Relaxed structures from a DFT study of SiHOH adsorbed on Si-terminated Mo5Si3(110)

They can include metastable forms and reference structures, such as a clean host or a free molecule. Learned potentials proposed many of the starting structures, and made any amorphous part.

A slab (H2Mo30OSi25), relaxed in rev-vdW-DF2 with the first 21 atoms held:
58
Lattice="10.0396 0 0 -0.743 10.012 0 0 0 22.5" pbc="T T F"
Si 9.141 0.834 6
Si 7.344 2.503 6
Si 5.547 4.172 6
Si 3.75 5.84 6
Si 1.953 7.509 6
Si 0.156 9.178 6
Mo 6.842 0.161 7.01
Mo 1.4 1.508 7.01
Mo 3.248 3.498 7.01
Mo 7.846 4.845 7.01
Mo -0.346 6.835 7.01
Mo 4.251 8.183 7.01
Si 4.121 0.834 7.129
Si 0.527 4.172 7.129
Si 6.973 7.509 7.129
Mo 8.93 2.409 8.058
Mo 5.758 2.597 8.058
Mo 5.335 5.746 8.058
Mo 2.164 5.935 8.058
Mo 1.741 9.083 8.058
Mo 8.61 9.272 8.058
Mo 5.001 0.02 9.425
Si 0.792 0.84 9.378
Si 7.462 0.838 9.372
Si 3.868 4.156 9.393
Si 7.215 4.178 9.377
Mo -0.362 5.001 9.415
Mo 7.854 6.695 9.425
Si 0.277 7.512 9.376
Si 3.624 7.513 9.372
Mo 6.086 8.333 9.428
Mo 3.232 1.666 9.452
Mo 1.403 3.359 9.497
Mo 8.95 2.425 10.717
Mo 5.738 2.611 10.745
Mo 5.336 5.752 10.712
Mo 2.172 5.907 10.729
Mo 1.739 9.096 10.738
Mo 8.605 9.278 10.71
Mo 6.824 0.164 11.719
Mo 7.859 4.861 11.722
Mo -0.35 6.844 11.727
Mo 4.262 8.223 11.714
Si 4.128 0.83 11.801
Mo 1.336 1.433 11.849
Si 0.482 4.24 11.842
Si 6.977 7.513 11.829
Mo 3.299 3.564 11.94
Si 7.361 2.509 12.735
Si 1.959 7.497 12.733
Si 9.074 0.805 12.772
Si 5.62 4.224 12.808
Si 3.808 5.941 12.775
Si 0.138 9.121 12.81
Si 1.67 2.809 13.726
H 3.161 3.511 13.761
O 1.302 3.269 15.263
H 0.493 2.884 15.642

A slab (H2Mo30OSi25), relaxed in rev-vdW-DF2 with the first 21 atoms held:
58
Lattice="10.0396 0 0 -0.743 10.012 0 0 0 22.5" pbc="T T F"
Si 9.141 0.834 6
Si 7.344 2.503 6
Si 5.547 4.172 6
Si 3.75 5.84 6
Si 1.953 7.509 6
Si 0.156 9.178 6
Mo 6.842 0.161 7.01
Mo 1.4 1.508 7.01
Mo 3.248 3.498 7.01
Mo 7.846 4.845 7.01
Mo -0.346 6.835 7.01
Mo 4.251 8.183 7.01
Si 4.121 0.834 7.129
Si 0.527 4.172 7.129
Si 6.973 7.509 7.129
Mo 8.93 2.409 8.058
Mo 5.758 2.597 8.058
Mo 5.335 5.746 8.058
Mo 2.164 5.935 8.058
Mo 1.741 9.083 8.058
Mo 8.61 9.272 8.058
Mo 5.005 0.014 9.421
Si 0.788 0.841 9.409
Si 7.47 0.83 9.38
Mo 3.237 1.655 9.429
Mo 1.415 3.348 9.438
Si 3.868 4.157 9.409
Si 7.218 4.177 9.38
Mo -0.356 4.992 9.42
Mo 7.852 6.692 9.426
Si 0.274 7.51 9.38
Si 3.631 7.507 9.38
Mo 6.091 8.327 9.427
Mo 8.95 2.424 10.724
Mo 5.74 2.59 10.727
Mo 5.339 5.756 10.726
Mo 2.151 5.913 10.724
Mo 1.747 9.102 10.727
Mo 8.6 9.267 10.726
Mo 6.839 0.161 11.74
Mo 7.845 4.849 11.738
Mo -0.35 6.836 11.738
Mo 4.251 8.186 11.74
Si 4.142 0.816 11.789
Si 0.497 4.199 11.801
Si 6.971 7.51 11.835
Mo 1.367 1.488 11.865
Mo 3.265 3.532 11.867
Si 7.343 2.506 12.744
Si 1.949 7.509 12.745
Si 9.117 0.845 12.769
Si 5.571 4.171 12.769
Si 3.737 5.864 12.769
Si 0.158 9.154 12.769
Si 2.221 2.598 13.991
H 3.768 1.144 14.79
H 1.334 3.423 14.874
O 3.106 1.768 15.133

A slab (H2Mo30OSi25), relaxed in rev-vdW-DF2 with the first 21 atoms held:
58
Lattice="10.0396 0 0 -0.743 10.012 0 0 0 22.5" pbc="T T F"
Si 9.141 0.834 6
Si 7.344 2.503 6
Si 5.547 4.172 6
Si 3.75 5.84 6
Si 1.953 7.509 6
Si 0.156 9.178 6
Mo 6.842 0.161 7.01
Mo 1.4 1.508 7.01
Mo 3.248 3.498 7.01
Mo 7.846 4.845 7.01
Mo -0.346 6.835 7.01
Mo 4.251 8.183 7.01
Si 4.121 0.834 7.129
Si 0.527 4.172 7.129
Si 6.973 7.509 7.129
Mo 8.93 2.409 8.058
Mo 5.758 2.597 8.058
Mo 5.335 5.746 8.058
Mo 2.164 5.935 8.058
Mo 1.741 9.083 8.058
Mo 8.61 9.272 8.058
Mo 5.002 0.016 9.427
Si 0.78 0.833 9.38
Si 7.463 0.836 9.38
Mo 3.241 1.651 9.426
Mo 1.41 3.352 9.42
Si 3.875 4.166 9.38
Si 7.226 4.185 9.409
Mo -0.36 4.995 9.438
Mo 7.857 6.688 9.428
Si 0.266 7.502 9.409
Si 3.625 7.513 9.38
Mo 6.09 8.329 9.421
Mo 8.943 2.429 10.725
Mo 5.754 2.587 10.727
Mo 5.353 5.753 10.727
Mo 2.144 5.92 10.724
Mo 1.751 9.088 10.726
Mo 8.604 9.253 10.727
Mo 6.842 0.157 11.74
Mo 1.405 1.508 11.738
Mo 3.249 3.495 11.738
Mo 4.255 8.183 11.74
Si 4.123 0.833 11.835
Si 0.557 4.144 11.801
Si 6.953 7.528 11.789
Mo 7.828 4.811 11.866
Mo -0.313 6.854 11.867
Si 9.144 0.834 12.745
Si 3.75 5.838 12.745
Si 7.357 2.479 12.769
Si 5.523 4.173 12.769
Si 1.977 7.499 12.77
Si 0.153 9.201 12.769
Si 8.875 5.746 13.989
H 7.314 7.183 14.795
H -0.277 4.919 14.869
O 7.985 6.565 15.135

A slab (H2Mo30OSi25), relaxed in rev-vdW-DF2 with the first 21 atoms held:
58
Lattice="10.0396 0 0 -0.743 10.012 0 0 0 22.5" pbc="T T F"
Si 9.141 0.834 6
Si 7.344 2.503 6
Si 5.547 4.172 6
Si 3.75 5.84 6
Si 1.953 7.509 6
Si 0.156 9.178 6
Mo 6.842 0.161 7.01
Mo 1.4 1.508 7.01
Mo 3.248 3.498 7.01
Mo 7.846 4.845 7.01
Mo -0.346 6.835 7.01
Mo 4.251 8.183 7.01
Si 4.121 0.834 7.129
Si 0.527 4.172 7.129
Si 6.973 7.509 7.129
Mo 8.93 2.409 8.058
Mo 5.758 2.597 8.058
Mo 5.335 5.746 8.058
Mo 2.164 5.935 8.058
Mo 1.741 9.083 8.058
Mo 8.61 9.272 8.058
Mo 5.002 0.016 9.427
Si 0.78 0.832 9.38
Si 7.463 0.836 9.379
Mo 3.241 1.652 9.426
Mo 1.41 3.352 9.421
Si 3.876 4.167 9.38
Si 7.226 4.186 9.407
Mo -0.36 4.995 9.44
Mo 7.857 6.688 9.431
Si 0.266 7.502 9.407
Si 3.624 7.514 9.379
Mo 6.09 8.329 9.422
Mo 8.944 2.429 10.723
Mo 5.755 2.59 10.725
Mo 5.356 5.756 10.729
Mo 2.145 5.919 10.723
Mo 1.748 9.087 10.725
Mo 8.601 9.251 10.729
Mo 6.842 0.156 11.737
Mo 1.405 1.508 11.738
Mo 3.249 3.494 11.738
Mo 4.256 8.184 11.737
Si 4.122 0.833 11.833
Si 0.556 4.144 11.804
Si 6.952 7.528 11.804
Mo 7.826 4.809 11.865
Mo -0.311 6.857 11.865
Si 9.143 0.833 12.743
Si 3.751 5.838 12.743
Si 7.355 2.476 12.768
Si 5.523 4.173 12.77
Si 1.98 7.5 12.768
Si 0.152 9.202 12.77
Si 8.84 5.775 13.97
H -0.329 4.966 14.899
O 7.857 6.69 14.973
H 7.99 6.568 15.926

A slab (H2Mo30OSi25), relaxed in rev-vdW-DF2 with the first 21 atoms held:
58
Lattice="10.0396 0 0 -0.743 10.012 0 0 0 22.5" pbc="T T F"
Si 9.141 0.834 6
Si 7.344 2.503 6
Si 5.547 4.172 6
Si 3.75 5.84 6
Si 1.953 7.509 6
Si 0.156 9.178 6
Mo 6.842 0.161 7.01
Mo 1.4 1.508 7.01
Mo 3.248 3.498 7.01
Mo 7.846 4.845 7.01
Mo -0.346 6.835 7.01
Mo 4.251 8.183 7.01
Si 4.121 0.834 7.129
Si 0.527 4.172 7.129
Si 6.973 7.509 7.129
Mo 8.93 2.409 8.058
Mo 5.758 2.597 8.058
Mo 5.335 5.746 8.058
Mo 2.164 5.935 8.058
Mo 1.741 9.083 8.058
Mo 8.61 9.272 8.058
Mo 5.003 0.013 9.431
Si 0.773 0.834 9.384
Si 7.466 0.828 9.381
Mo 3.239 1.655 9.43
Mo 1.411 3.349 9.423
Si 3.867 4.171 9.385
Si 7.207 4.181 9.376
Mo -0.358 4.991 9.422
Mo 7.849 6.688 9.434
Si 0.281 7.504 9.381
Si 3.633 7.501 9.378
Mo 6.089 8.323 9.433
Mo 8.947 2.418 10.719
Mo 5.724 2.589 10.719
Mo 2.169 5.911 10.729
Mo 1.756 9.117 10.721
Mo 8.592 9.247 10.736
Mo 5.323 5.749 10.771
Mo 6.826 0.148 11.736
Mo 7.873 4.851 11.719
Mo -0.349 6.819 11.733
Mo 4.265 8.222 11.726
Si 4.117 0.844 11.839
Mo 1.396 1.5 11.764
Mo 3.241 3.499 11.833
Si 0.524 4.173 11.783
Si 6.973 7.503 11.845
Si 7.334 2.49 12.731
Si 1.948 7.514 12.718
Si 9.138 0.833 12.764
Si 5.594 4.159 12.769
Si 0.155 9.172 12.765
Si 3.778 5.907 12.873
Si 2.88 3.962 14.242
H 0.704 4.572 14.499
O 1.482 4.35 15.044
H 3.793 3.708 15.396
